Relaxed structures: P-3m1 ThCu2P2(0001) on I-42m Ag2BaGeS4(100)

4 cells of ThCu2P2(0001) on 1 of Ag2BaGeS4(100), with [1-100] along [010]; the film is strained by +0.1% and −1.6% in the plane and +0.7% along its normal. The learned potential PET-MAD placed the film on the substrate, for up to three pairs of terminations. DFT then relaxed up to 6 Å on each side of the interface, with the rest of the substrate held and the rest of the film rigid, and the same atoms of each slab alone.

The interface (14 Ag, 7 Ba, 32 Cu, 7 Ge, 32 P, 28 S and 16 Th atoms), relaxed in r2SCAN+rVV10:
136
Lattice="6.8125 0 0 0 8.0011 0 0 0 64" pbc="T T F"
S 1.235 2.613 7.428
S 5.571 5.387 7.429
Ge 6.81 4.001 8.619
Ag 3.254 2.575 8.827
Ag 3.553 5.416 8.827
Ba 0.004 7.997 8.861
S 5.453 2.768 9.955
S 1.356 5.232 9.955
S 2.095 1.252 10.93
S 4.718 6.751 10.929
Ge 3.406 0.001 12.201
Ag 6.772 1.869 12.155
Ba 3.408 4.003 12.245
Ag 0.035 6.132 12.157
S 4.7 1.251 13.499
S 2.113 6.75 13.499
S 1.293 2.75 14.319
S 5.519 5.252 14.319
Ba 0 0 15.612
Ag 3.406 2 15.612
Ge 0 4.001 15.612
Ag 3.406 6.001 15.612
S 5.519 2.75 16.906
S 1.293 5.252 16.906
S 2.113 1.251 17.725
S 4.7 6.75 17.725
Ge 3.406 0 19.019
Ag 0 2 19.019
Ba 3.406 4.001 19.019
Ag 0 6.001 19.019
S 4.7 1.251 20.312
S 2.113 6.75 20.312
S 1.293 2.75 21.132
S 5.519 5.252 21.132
Ba 0 0 22.425
Ag 3.406 2 22.425
Ge 0 4.001 22.425
Ag 3.406 6.001 22.425
S 5.519 2.75 23.718
S 1.293 5.252 23.718
S 2.113 1.251 24.538
S 4.7 6.75 24.538
Ag 6.798 1.574 25.818
Ba 3.403 3.996 25.795
Ag 0.021 6.421 25.814
Ge 3.405 7.998 25.852
S 4.716 1.23 27.14
S 2.102 6.764 27.141
S 5.539 5.32 28.019
S 1.288 2.627 28.052
Ag 3.416 2.532 29.221
Ag 3.44 5.41 29.217
Ge 0.002 3.984 29.299
Ba 6.8 7.982 29.422
S 1.36 5.329 30.439
S 5.464 2.688 30.511
Cu 5.045 3.279 32.721
Cu 1.585 5.245 32.734
Cu 1.608 1.283 32.904
Cu 4.995 7.275 32.888
P 0.459 7.305 33.138
P 3.877 1.266 33.162
P 3.895 5.278 33.151
P 0.501 3.261 33.294
Th 6.143 1.288 35.004
Th 2.789 3.289 34.964
Th 6.17 5.261 34.967
Th 2.734 7.247 34.965
P 1.629 1.261 36.728
P 1.621 5.256 36.74
P 5.019 7.255 36.733
P 5.036 3.271 36.753
Cu 3.893 1.248 37.336
Cu 3.894 5.257 37.343
Cu 0.488 7.253 37.331
Cu 0.498 3.249 37.35
Cu 1.798 1.452 39.094
Cu 5.204 3.453 39.094
Cu 1.798 5.453 39.094
Cu 5.204 7.453 39.094
P 4.071 1.452 39.711
P 0.665 3.452 39.711
P 4.071 5.452 39.711
P 0.665 7.453 39.711
Th 6.348 1.452 41.473
Th 2.941 3.452 41.473
Th 6.348 5.452 41.473
Th 2.941 7.453 41.473
P 1.808 1.451 43.234
P 5.215 3.451 43.234
P 1.808 5.451 43.234
P 5.215 7.452 43.234
Cu 4.082 1.449 43.85
Cu 0.675 3.45 43.85
Cu 4.082 5.45 43.85
Cu 0.675 7.45 43.85
Cu 1.798 1.452 45.611
Cu 5.204 3.453 45.611
Cu 1.798 5.453 45.611
Cu 5.204 7.453 45.611
P 4.071 1.452 46.228
P 0.665 3.452 46.228
P 4.071 5.452 46.228
P 0.665 7.453 46.228
Th 6.348 1.452 47.99
Th 2.941 3.452 47.99
Th 6.348 5.452 47.99
Th 2.941 7.453 47.99
P 1.808 1.451 49.751
P 5.215 3.451 49.751
P 1.808 5.451 49.751
P 5.215 7.452 49.751
Cu 4.082 1.449 50.367
Cu 0.675 3.45 50.367
Cu 4.082 5.45 50.367
Cu 0.675 7.45 50.367
Cu 1.798 1.452 52.129
Cu 5.204 3.453 52.129
Cu 1.798 5.453 52.129
Cu 5.204 7.453 52.129
P 4.077 1.452 52.766
P 0.671 3.452 52.766
P 4.077 5.452 52.766
P 0.671 7.453 52.766
Th 6.361 1.45 54.509
Th 2.955 3.451 54.509
Th 6.361 5.451 54.509
Th 2.955 7.451 54.509
P 1.817 1.45 56.317
P 5.224 3.45 56.317
P 1.817 5.451 56.317
P 5.224 7.451 56.317
Cu 4.099 1.449 56.542
Cu 0.693 3.449 56.542
Cu 4.099 5.449 56.542
Cu 0.693 7.45 56.542

The strained slab of P-3m1 ThCu2P2(0001) alone (32 Cu, 32 P and 16 Th atoms), relaxed in r2SCAN+rVV10:
80
Lattice="6.8125 0 0 0 8.0011 0 0 0 38.4" pbc="T T F"
Cu 1.617 1.21 7.352
Cu 5.023 3.211 7.352
Cu 1.617 5.211 7.352
Cu 5.023 7.211 7.352
P 3.899 1.209 7.63
P 0.493 3.209 7.63
P 3.899 5.21 7.63
P 0.493 7.21 7.63
Th 6.174 1.21 9.433
Th 2.768 3.21 9.433
Th 6.174 5.21 9.433
Th 2.768 7.21 9.433
P 1.639 1.218 11.197
P 5.045 3.218 11.197
P 1.639 5.218 11.197
P 5.045 7.219 11.197
Cu 3.915 1.226 11.799
Cu 0.509 3.226 11.799
Cu 3.915 5.226 11.799
Cu 0.509 7.227 11.799
Cu 1.781 0.989 13.556
Cu 5.187 2.99 13.556
Cu 1.781 4.99 13.556
Cu 5.187 6.99 13.556
P 4.055 0.989 14.172
P 0.648 2.989 14.172
P 4.055 4.99 14.172
P 0.648 6.99 14.172
Th 6.331 0.989 15.935
Th 2.925 2.989 15.935
Th 6.331 4.989 15.935
Th 2.925 6.99 15.935
P 1.792 0.988 17.695
P 5.198 2.988 17.695
P 1.792 4.988 17.695
P 5.198 6.989 17.695
Cu 4.065 0.987 18.312
Cu 0.659 2.987 18.312
Cu 4.065 4.987 18.312
Cu 0.659 6.987 18.312
Cu 1.781 0.989 20.073
Cu 5.187 2.99 20.073
Cu 1.781 4.99 20.073
Cu 5.187 6.99 20.073
P 4.055 0.989 20.69
P 0.648 2.989 20.69
P 4.055 4.99 20.69
P 0.648 6.99 20.69
Th 6.331 0.989 22.452
Th 2.925 2.989 22.452
Th 6.331 4.989 22.452
Th 2.925 6.99 22.452
P 1.792 0.988 24.213
P 5.198 2.988 24.213
P 1.792 4.988 24.213
P 5.198 6.989 24.213
Cu 4.065 0.987 24.829
Cu 0.659 2.987 24.829
Cu 4.065 4.987 24.829
Cu 0.659 6.987 24.829
Cu 1.781 0.989 26.59
Cu 5.187 2.99 26.59
Cu 1.781 4.99 26.59
Cu 5.187 6.99 26.59
P 4.061 0.989 27.227
P 0.654 2.989 27.227
P 4.061 4.989 27.227
P 0.654 6.99 27.227
Th 6.345 0.987 28.971
Th 2.938 2.988 28.971
Th 6.345 4.988 28.971
Th 2.938 6.988 28.971
P 1.801 0.987 30.779
P 5.207 2.987 30.779
P 1.801 4.988 30.779
P 5.207 6.988 30.779
Cu 4.082 0.986 31.003
Cu 0.676 2.986 31.003
Cu 4.082 4.987 31.003
Cu 0.676 6.987 31.003
